Relaxed surfaces of LiIr (P-6m2)

Miller indices refer to the conventional cell with roughly a = 2.6 Å, c = 4.4 Å. A slab's termination, or an adsorbate's site, needn't be the most stable one. Unless it was free, the lattice is the bulk crystal's, which may come from another functional.

A (0001) slab (8 Ir and 8 Li atoms), relaxed in r2SCAN:
16
Lattice="2.6481 0 0 0 4.5866 0 0 0 31.7793" pbc="T T F"
Li 0 4.011 7.424
Ir 0 1.665 9.162
Ir 1.324 3.96 9.47
Li 1.324 2.321 11.466
Li 0 0.079 11.567
Ir 0 1.597 13.696
Ir 1.324 3.884 13.717
Li 0 0.064 15.891
Li 1.324 2.357 15.889
Ir 0 1.591 18.062
Ir 1.324 3.891 18.083
Li 1.324 2.373 20.212
Li 0 0.028 20.313
Ir 0 1.666 22.31
Ir 1.324 3.959 22.618
Li 1.324 1.718 24.355

A (10-11) slab (8 Ir and 8 Li atoms), relaxed in r2SCAN with the first 6 atoms held:
16
Lattice="2.6481 0 0 1.324 4.9306 0 0 0 28.8694" pbc="T T F"
Li 2.648 1.731 11.559
Ir 1.324 3.307 13.25
Li 1.324 0.664 13.589
Ir 2.648 2.24 15.281
Li 1.324 4.528 15.619
Ir 1.324 1.174 17.311
Li 2.648 3.874 7.128
Ir 1.324 1.493 7.253
Ir 2.648 0.5 9.216
Li 1.324 2.841 9.418
Ir 2.648 4.363 11.235
Li 2.648 3.444 17.678
Ir 2.648 0.103 19.332
Li 1.324 2.347 19.775
Ir 2.648 4.069 21.316
Li 2.648 1.385 22.002

A (20-21) slab (14 Ir and 14 Li atoms), relaxed in r2SCAN with the first 12 atoms held:
28
Lattice="2.6481 0 0 1.324 9.0258 0 0 0 28.9222" pbc="T T F"
Li 1.324 7.86 11.596
Ir 2.648 5.555 11.781
Li 2.648 3.056 12.705
Ir 1.324 0.751 12.89
Li 2.648 7.278 13.814
Ir 1.324 4.973 13.999
Li 1.324 2.473 14.923
Ir 2.648 0.168 15.108
Li 1.324 6.695 16.032
Ir 2.648 4.39 16.217
Li 2.648 1.891 17.141
Ir 2.648 8.612 17.326
Li 2.648 0.04 7.018
Ir 2.648 6.714 7.453
Li 2.648 4.167 7.838
Ir 1.324 1.873 8.517
Li 2.648 8.443 9.331
Ir 1.324 6.137 9.58
Li 1.324 3.674 10.36
Ir 2.648 1.331 10.7
Ir 1.324 3.84 18.38
Li 2.648 6.121 18.626
Ir 1.324 8.259 19.531
Li 1.324 1.503 19.661
Ir 2.648 3.755 20.584
Li 1.324 6.007 21.418
Ir 2.648 8.38 21.696
Li 2.648 1.644 22.112

A (10-14) slab (30 Ir and 30 Li atoms), relaxed in r2SCAN with the first 26 atoms held:
60
Lattice="5.2962 0 0 0 10.1588 0 0 0 29.1002" pbc="T T F"
Ir 1.324 6.264 11.43
Ir 3.972 6.264 11.43
Li 1.324 9.963 12.087
Li 3.972 9.963 12.087
Ir 0 4.194 12.415
Ir 2.648 4.194 12.415
Li 0 7.892 13.072
Li 2.648 7.892 13.072
Ir 1.324 2.123 13.401
Ir 3.972 2.123 13.401
Li 1.324 5.822 14.057
Li 3.972 5.822 14.057
Ir 0 0.052 14.386
Ir 2.648 0.052 14.386
Li 0 3.751 15.043
Li 2.648 3.751 15.043
Ir 1.324 8.14 15.371
Ir 3.972 8.14 15.371
Li 1.324 1.68 16.028
Li 3.972 1.68 16.028
Ir 0 6.069 16.357
Ir 2.648 6.069 16.357
Li 0 9.768 17.013
Li 2.648 9.768 17.013
Ir 1.324 3.998 17.342
Ir 3.972 3.998 17.342
Li 1.323 2.101 6.362
Ir 3.972 4.252 7.547
Ir 1.324 4.317 7.606
Li 1.324 8.082 8.136
Li 3.972 8.449 8.068
Ir 2.662 2.306 8.56
Ir 5.282 2.306 8.56
Li 2.686 5.956 9.117
Li 5.259 5.956 9.117
Ir 1.325 0.209 9.376
Ir 3.972 0.272 9.509
Li 1.324 3.932 10.134
Li 3.972 3.94 10.124
Ir 0 8.299 10.365
Ir 2.648 8.299 10.365
Li 0.008 1.871 11.108
Li 2.64 1.871 11.108
Li 1.315 7.688 17.998
Li 3.981 7.687 17.998
Ir 0 1.969 18.407
Ir 2.648 1.953 18.395
Li 2.648 5.604 18.944
Li 0 5.625 18.981
Ir 1.334 10.036 19.301
Ir 3.962 10.036 19.301
Li 1.343 3.586 20.033
Li 3.954 3.586 20.032
Ir 2.648 7.905 20.193
Ir 0 8.028 20.33
Li 0 1.141 20.969
Ir 1.341 5.944 21.177
Ir 3.955 5.944 21.177
Li 2.648 9.869 21.562
Li 0 7.301 22.857

A (30-32) slab (15 Ir and 15 Li atoms), relaxed in r2SCAN with the first 10 atoms held:
30
Lattice="2.6481 0 0 0 13.8745 0 0 0 24.4204" pbc="T T F"
Ir 0 1.049 10.767
Li 1.324 3.361 10.767
Ir 1.324 10.046 11.489
Li 0 12.358 11.489
Ir 0 5.168 12.21
Li 1.324 7.481 12.21
Ir 1.324 0.291 12.932
Li 0 2.603 12.932
Ir 0 9.288 13.653
Li 1.324 11.6 13.653
Li 0 0.065 7.001
Ir 1.324 11.559 7.264
Li 1.324 8.994 7.524
Ir 0 6.64 7.976
Li 0 4.088 8.222
Ir 1.324 1.767 8.649
Ir 0 10.792 9.348
Li 1.324 13.122 9.262
Li 0 8.258 9.929
Ir 1.324 5.901 10.067
Ir 1.324 4.411 14.338
Li 0 6.705 14.521
Ir 0 13.471 15.052
Li 1.324 1.87 15.333
Ir 1.324 8.678 15.773
Ir 0 3.966 16.506
Li 0 10.978 16.463
Li 1.324 6.244 16.939
Ir 1.324 13.292 17.217
Li 0 1.656 17.794

A (30-32) slab (30 Ir and 30 Li atoms), relaxed in r2SCAN with the first 24 atoms held:
60
Lattice="2.6481 0 0 0 27.749 0 0 0 25.1419" pbc="T T F"
Ir 0 1.049 10.767
Li 1.324 3.361 10.767
Ir 0 14.923 10.767
Li 1.324 17.236 10.767
Ir 1.324 10.046 11.489
Li 0 12.358 11.489
Ir 1.324 23.92 11.489
Li 0 26.233 11.489
Ir 0 5.168 12.21
Li 1.324 7.481 12.21
Ir 0 19.043 12.21
Li 1.324 21.355 12.21
Ir 1.324 0.291 12.932
Li 0 2.603 12.932
Ir 1.324 14.165 12.932
Li 0 16.478 12.932
Ir 0 9.288 13.653
Li 1.324 11.6 13.653
Ir 0 23.162 13.653
Li 1.324 25.475 13.653
Ir 1.324 4.41 14.375
Li 0 6.723 14.375
Ir 1.324 18.285 14.375
Li 0 20.597 14.375
Li 0 0.074 7.009
Ir 1.324 25.436 7.27
Li 1.324 22.874 7.53
Li 1.324 9.056 7.724
Ir 0 6.677 7.986
Ir 0 20.522 7.982
Li 0 4.108 8.228
Li 0 17.982 8.319
Ir 1.324 1.775 8.648
Ir 1.324 15.644 8.691
Li 1.324 13.09 8.946
Ir 0 24.684 9.342
Li 1.324 27.005 9.265
Ir 0 10.756 9.374
Li 0 22.145 9.931
Li 0 8.235 9.985
Ir 1.324 5.904 10.069
Ir 1.324 19.791 10.079
Ir 0 13.448 15.055
Ir 0 27.297 15.054
Li 1.324 1.828 15.248
Li 1.324 15.724 15.295
Ir 1.324 8.608 15.745
Ir 1.324 22.506 15.796
Li 0 24.766 16.051
Li 0 10.896 16.423
Ir 0 3.797 16.502
Ir 0 17.75 16.509
Li 1.324 6.106 16.77
Ir 1.324 13.173 17.21
Li 1.324 20.016 17.228
Ir 1.324 26.853 17.224
Li 0 1.368 17.681
Li 0 15.413 17.73
Ir 0 22.312 17.948
Li 1.324 24.555 18.506

A (10-12) slab (20 Ir and 20 Li atoms), relaxed in r2SCAN with the first 20 atoms held:
40
Lattice="5.2962 0 0 0 6.3316 0 0 0 30.1295" pbc="T T F"
Li 1.324 1.348 11.903
Li 3.972 1.348 11.903
Ir 1.324 3.96 12.43
Ir 3.972 3.96 12.43
Li 0 6.018 13.484
Li 2.648 6.018 13.484
Ir 0 2.298 14.011
Ir 2.648 2.298 14.011
Li 1.324 4.357 15.065
Li 3.972 4.357 15.065
Ir 1.324 0.637 15.592
Ir 3.972 0.637 15.592
Li 0 2.695 16.646
Li 2.648 2.695 16.646
Ir 0 5.307 17.173
Ir 2.648 5.307 17.173
Li 1.324 1.034 18.227
Li 3.972 1.034 18.227
Ir 1.324 3.646 18.754
Ir 3.972 3.646 18.754
Li 0 0.4 6.833
Ir 2.648 2.493 7.755
Ir 0 2.601 7.822
Li 1.364 4.732 8.612
Li 3.933 4.732 8.612
Ir 1.327 0.921 9.283
Ir 3.969 0.921 9.283
Li 0 3.027 10.308
Li 2.648 3.043 10.25
Ir 0 5.602 10.845
Ir 2.648 5.618 10.858
Li 0 5.661 19.826
Li 2.648 5.669 19.804
Ir 2.648 2.033 20.332
Ir 0 2.044 20.38
Li 1.335 4.032 21.494
Li 3.961 4.032 21.494
Ir 1.345 0.359 21.798
Ir 3.952 0.359 21.798
Li 0 1.71 23.442

A (20-23) slab (30 Ir and 30 Li atoms), relaxed in r2SCAN with the first 24 atoms held:
60
Lattice="5.2962 0 0 1.324 11.1149 0 0 0 27.8288" pbc="T T F"
Li 1.324 2.009 11.663
Li 3.972 2.009 11.663
Ir 1.324 4.669 11.813
Ir 3.972 4.669 11.813
Li 2.648 6.856 12.564
Li 5.296 6.856 12.564
Ir 2.648 9.517 12.714
Ir 5.296 9.517 12.714
Li 2.648 0.589 13.464
Li 5.296 0.589 13.464
Ir 2.648 3.249 13.614
Ir 5.296 3.249 13.614
Li 1.324 5.437 14.365
Li 3.972 5.437 14.365
Ir 1.324 8.097 14.515
Ir 3.972 8.097 14.515
Li 2.648 10.284 15.265
Li 5.296 10.284 15.265
Ir 1.324 1.83 15.415
Ir 3.972 1.83 15.415
Li 2.648 4.017 16.166
Li 5.296 4.017 16.166
Ir 2.648 6.678 16.316
Ir 5.296 6.678 16.316
Li 3.972 0.551 6.463
Ir 2.631 2.553 7.401
Ir 5.312 2.554 7.401
Li 1.323 4.935 7.712
Li 3.972 4.917 7.731
Ir 1.324 7.442 8.294
Ir 3.972 7.439 8.292
Li 2.648 9.818 8.649
Li 5.296 9.712 8.854
Ir 3.973 1.185 9.123
Ir 1.323 1.24 9.158
Li 2.645 3.484 9.77
Li 5.299 3.487 9.769
Ir 2.648 6.077 10.032
Ir 5.296 6.081 10.033
Li 1.341 8.307 10.703
Li 3.954 8.308 10.701
Ir 1.323 10.915 10.916
Ir 3.972 10.917 10.914
Li 1.324 8.816 17.126
Li 3.972 8.817 17.126
Ir 2.648 0.385 17.173
Ir 5.296 0.384 17.173
Li 1.324 2.503 18.006
Li 3.972 2.504 18.018
Ir 1.324 5.344 18.113
Ir 3.972 5.306 18.134
Ir 2.648 10.2 18.965
Ir 5.296 10.2 18.966
Li 2.648 7.405 19.112
Li 5.296 7.405 19.112
Ir 2.627 3.869 19.782
Ir 5.317 3.868 19.783
Li 2.649 1.199 20.007
Li 5.295 1.199 20.008
Li 3.973 4.299 21.881

A (11-26) slab (17 Ir and 17 Li atoms), relaxed in r2SCAN:
34
Lattice="4.5866 0 0 0 9.0644 0 0 0 24.5212" pbc="T T F"
Li 0.498 2.097 6.301
Ir 3.958 4.322 7.279
Li 2.748 8.868 7.323
Ir 1.648 3.607 7.869
Li 0.075 6.768 8.348
Ir 3.619 2.059 8.44
Ir 1.359 1.012 9.018
Li 2.353 5.741 9.04
Li 4.527 4.435 9.727
Ir 3.675 8.88 9.664
Ir 1.399 7.793 10.349
Li 2.19 3.278 10.361
Li 4.486 2.077 10.95
Ir 3.723 6.639 11.024
Li 2.173 0.934 11.588
Ir 1.418 5.491 11.656
Ir 3.734 4.313 12.261
Li 4.468 8.845 12.261
Ir 1.418 3.136 12.865
Li 2.173 7.692 12.933
Ir 3.723 1.988 13.497
Li 4.486 6.549 13.572
Ir 1.399 0.834 14.172
Li 2.19 5.348 14.16
Li 4.527 4.192 14.794
Ir 3.675 8.811 14.857
Li 2.353 2.885 15.481
Ir 1.359 7.614 15.503
Ir 3.619 6.567 16.081
Li 0.075 1.858 16.173
Ir 1.648 5.019 16.652
Ir 3.958 4.304 17.242
Li 2.748 8.822 17.198
Li 0.498 6.529 18.22

A (20-23) slab (15 Ir and 15 Li atoms), relaxed in r2SCAN with the first 10 atoms held:
30
Lattice="2.6481 0 0 1.324 11.1149 0 0 0 27.0783" pbc="T T F"
Li 1.324 2.009 11.663
Ir 1.324 4.669 11.813
Li 2.648 6.856 12.564
Ir 2.648 9.517 12.714
Li 2.648 0.589 13.464
Ir 2.648 3.249 13.614
Li 1.324 5.437 14.365
Ir 1.324 8.097 14.515
Li 2.648 10.284 15.265
Ir 1.324 1.83 15.415
Li 2.648 0.14 7.03
Ir 2.648 2.593 7.385
Li 1.324 4.984 7.731
Ir 1.324 7.509 8.308
Li 2.648 9.682 8.985
Ir 1.324 1.177 9.095
Li 2.648 3.504 9.753
Ir 2.648 6.096 10.024
Li 1.324 8.272 10.771
Ir 1.324 10.934 10.941
Li 2.648 4.003 16.19
Ir 2.648 6.702 16.305
Li 1.324 8.822 17.147
Ir 2.648 0.401 17.183
Li 1.324 2.544 18.05
Ir 1.324 5.294 18.084
Ir 2.648 10.21 18.971
Li 2.648 7.346 19.132
Ir 2.648 3.935 19.803
Li 2.648 1.207 19.994

A (30-31) slab (15 Ir and 15 Li atoms), relaxed in r2SCAN with the first 12 atoms held:
30
Lattice="2.6481 0 0 1.324 13.2937 0 0 0 25.2382" pbc="T T F"
Ir 2.648 1.622 10.548
Li 1.324 8.203 10.925
Ir 2.648 5.922 11.301
Li 1.324 12.503 11.678
Ir 2.648 10.221 12.054
Li 2.648 3.508 12.431
Ir 1.324 1.227 12.807
Li 2.648 7.808 13.184
Ir 1.324 5.526 13.56
Li 2.648 12.107 13.937
Ir 1.324 9.825 14.313
Li 1.324 3.113 14.69
Li 2.648 0.071 7.008
Ir 2.648 11.051 7.646
Li 2.648 4.345 7.692
Ir 1.324 2.035 8.335
Li 2.648 8.54 8.301
Ir 1.324 6.292 9.089
Li 2.648 12.907 9.361
Ir 1.324 10.601 9.823
Li 1.324 3.916 10.098
Ir 2.648 0.851 15.012
Li 1.324 7.474 15.733
Ir 2.648 5.208 15.761
Ir 2.648 9.672 16.501
Li 1.324 11.924 16.893
Ir 1.324 0.896 17.173
Li 2.648 3.163 17.619
Ir 1.324 5.487 17.92
Li 2.648 7.747 18.204

A (21-33) slab (15 Ir and 15 Li atoms), relaxed in r2SCAN with the first 10 atoms held:
30
Lattice="5.1053 0 0 -0.6868 6.9725 0 0 0 24.8693" pbc="T T F"
Ir 4.224 3.936 10.883
Li 1.671 3.182 11.007
Ir 3.537 6.383 11.628
Li 0.985 5.628 11.752
Ir 3.537 1.857 12.373
Li 0.985 1.103 12.497
Ir 2.85 4.304 13.117
Li 0.298 3.549 13.241
Ir 2.164 6.75 13.862
Li -0.389 5.996 13.986
Li 3.714 4.77 6.878
Ir 1.005 5.704 7.279
Li 3.799 0.412 7.637
Ir 1.123 1.097 8.027
Ir 0.475 3.563 8.617
Li 3.062 2.79 8.66
Li 2.4 5.289 9.397
Ir -0.217 6.047 9.467
Li 2.405 0.73 10.206
Ir 4.905 1.508 10.163
Ir 2.181 2.21 14.592
Li 4.693 1.467 14.797
Ir 1.488 4.658 15.273
Li 3.964 3.874 15.59
Ir 1.492 0.189 16.144
Li 3.321 6.324 16.294
Ir 0.921 2.667 16.766
Li 3.41 1.762 17.333
Ir 0.229 5.021 17.436
Li 2.645 4.444 18.068
